Relaxed structures: Sc3Sb2Te

One point defect at a time was put into Sc3Sb2Te: Te-on-Sc antisite (next to 6 Sb); Te vacancy; Te interstitial. The perfect cell has 48 atoms. Its lattice was held, and the atoms relaxed.

A neutral Te-on-Sc antisite (next to 6 Sb) in Sc3Sb2Te (P63/mmc), 48-atom cell, relaxed in r2SCAN:
{"group": "P-3m1", "cell": {"a": 8.337, "c": 20.362}, "sites": [["Sb", "2d", "1/3", "2/3", 0.0824], ["Sb", "2d", "1/3", "2/3", 0.4177], ["Sb", "6i", 0.1667, 0.3334, 0.5817], ["Sb", "6i", 0.1673, 0.3345, 0.9156], ["Sc", "1b", 0, 0, 0.5], ["Sc", "2d", "1/3", "2/3", 0.6588], ["Sc", "2d", "1/3", "2/3", 0.833], ["Sc", "3e", 0, 0.5, 0], ["Sc", "3f", 0, 0.5, 0.5], ["Sc", "6i", 0.1658, 0.3315, 0.3409], ["Sc", "6i", 0.17, 0.3399, 0.1635], ["Te", "1a", 0, 0, 0], ["Te", "2c", 0, 0, 0.251], ["Te", "6i", 0.0005, 0.5003, 0.748]]}

A neutral Te-on-Sc antisite (next to 6 Sb) in Sc3Sb2Te (P63/mmc), 48-atom cell, relaxed in PBEsol:
{"group": "P-3m1", "cell": {"a": 8.229, "c": 20.06}, "sites": [["Sb", "2d", "1/3", "2/3", 0.0821], ["Sb", "2d", "1/3", "2/3", 0.4179], ["Sb", "6i", 0.1667, 0.3334, 0.5814], ["Sb", "6i", 0.1675, 0.3349, 0.9157], ["Sc", "1b", 0, 0, 0.5], ["Sc", "2d", "1/3", "2/3", 0.659], ["Sc", "2d", "1/3", "2/3", 0.8329], ["Sc", "3e", 0, 0.5, 0], ["Sc", "3f", 0, 0.5, 0.5], ["Sc", "6i", 0.1657, 0.3314, 0.3406], ["Sc", "6i", 0.1701, 0.3402, 0.164], ["Te", "1a", 0, 0, 0], ["Te", "2c", 0, 0, 0.2509], ["Te", "6i", 0.0006, 0.5003, 0.7477]]}

A neutral Te vacancy in Sc3Sb2Te (P63/mmc), 48-atom cell, relaxed in r2SCAN:
{"group": "P-6m2", "cell": {"a": 8.337, "c": 20.362}, "sites": [["Sb", "2g", 0, 0, 0.1678], ["Sb", "2h", "1/3", "2/3", 0.3323], ["Sb", "6n", 0.3334, 0.1667, 0.3318], ["Sb", "6n", 0.5008, 0.0017, 0.1657], ["Sc", "2g", 0, 0, 0.4095], ["Sc", "2h", "1/3", "2/3", 0.0901], ["Sc", "2i", "2/3", "1/3", 0.249], ["Sc", "6n", 0.1678, 0.3356, 0.2497], ["Sc", "6n", 0.3281, 0.1641, 0.0896], ["Sc", "6n", 0.5002, 0.0005, 0.4098], ["Te", "1f", "2/3", "1/3", 0.5], ["Te", "3j", 0.1665, 0.333, 0], ["Te", "3k", 0.1665, 0.3331, 0.5]]}

A neutral Te vacancy in Sc3Sb2Te (P63/mmc), 48-atom cell, relaxed in PBEsol:
{"group": "P-6m2", "cell": {"a": 8.229, "c": 20.06}, "sites": [["Sb", "2h", "1/3", "2/3", 0.1673], ["Sb", "2i", "2/3", "1/3", 0.3321], ["Sb", "6n", 0.1666, 0.3333, 0.3317], ["Sb", "6n", 0.3321, 0.1661, 0.1663], ["Sc", "2g", 0, 0, 0.2491], ["Sc", "2h", "1/3", "2/3", 0.41], ["Sc", "2i", "2/3", "1/3", 0.0896], ["Sc", "6n", 0.1681, 0.3362, 0.0891], ["Sc", "6n", 0.333, 0.1665, 0.4103], ["Sc", "6n", 0.5008, 0.0016, 0.2498], ["Te", "1b", 0, 0, 0.5], ["Te", "3j", 0.0001, 0.5, 0], ["Te", "3k", 0.0002, 0.5001, 0.5]]}

A neutral Te interstitial in Sc3Sb2Te (P63/mmc), 48-atom cell, relaxed in r2SCAN:
{"group": "P3m1", "cell": {"a": 8.337, "c": 20.362}, "sites": [["Sb", "1a", 0, 0, 0.5755], ["Sb", "1a", 0, 0, 0.9228], ["Sb", "1c", "2/3", "1/3", 0.0835], ["Sb", "1c", "2/3", "1/3", 0.4147], ["Sb", "3d", 0.0121, 0.506, 0.9194], ["Sb", "3d", 0.0122, 0.5061, 0.5789], ["Sb", "3d", 0.1653, 0.3306, 0.4148], ["Sb", "3d", 0.1653, 0.3306, 0.0835], ["Sc", "1a", 0, 0, 0.162], ["Sc", "1a", 0, 0, 0.3362], ["Sc", "1b", "1/3", "2/3", 0.0045], ["Sc", "1b", "1/3", "2/3", 0.4937], ["Sc", "1c", "2/3", "1/3", 0.6442], ["Sc", "1c", "2/3", "1/3", 0.8539], ["Sc", "3d", 0.0007, 0.5004, 0.3381], ["Sc", "3d", 0.0008, 0.5004, 0.1602], ["Sc", "3d", 0.1624, 0.3247, 0.6626], ["Sc", "3d", 0.1625, 0.325, 0.8357], ["Sc", "3d", 0.3355, 0.1677, 0.0007], ["Sc", "3d", 0.3355, 0.1678, 0.4975], ["Te", "1a", 0, 0, 0.7493], ["Te", "1b", "1/3", "2/3", 0.2491], ["Te", "1b", "1/3", "2/3", 0.7491], ["Te", "3d", 0.3347, 0.1674, 0.2491], ["Te", "3d", 0.4025, 0.2013, 0.749]]}

A neutral Te interstitial in Sc3Sb2Te (P63/mmc), 48-atom cell, relaxed in PBEsol:
{"group": "P3m1", "cell": {"a": 8.229, "c": 20.06}, "sites": [["Sb", "1a", 0, 0, 0.5751], ["Sb", "1a", 0, 0, 0.9231], ["Sb", "1c", "2/3", "1/3", 0.0837], ["Sb", "1c", "2/3", "1/3", 0.4145], ["Sb", "3d", 0.0145, 0.5072, 0.9201], ["Sb", "3d", 0.0145, 0.5073, 0.5781], ["Sb", "3d", 0.1646, 0.3292, 0.4148], ["Sb", "3d", 0.1646, 0.3292, 0.0835], ["Sc", "1a", 0, 0, 0.163], ["Sc", "1a", 0, 0, 0.3353], ["Sc", "1b", "1/3", "2/3", 0.0063], ["Sc", "1b", "1/3", "2/3", 0.4919], ["Sc", "1c", "2/3", "1/3", 0.6419], ["Sc", "1c", "2/3", "1/3", 0.8564], ["Sc", "3d", 0.0012, 0.5006, 0.1606], ["Sc", "3d", 0.0012, 0.5006, 0.3377], ["Sc", "3d", 0.1632, 0.3263, 0.6622], ["Sc", "3d", 0.1632, 0.3264, 0.8361], ["Sc", "3d", 0.3362, 0.1681, 0.0009], ["Sc", "3d", 0.3362, 0.1681, 0.4974], ["Te", "1a", 0, 0, 0.7492], ["Te", "1b", "1/3", "2/3", 0.2491], ["Te", "1b", "1/3", "2/3", 0.7491], ["Te", "3d", 0.3354, 0.1677, 0.2491], ["Te", "3d", 0.4044, 0.2022, 0.7491]]}
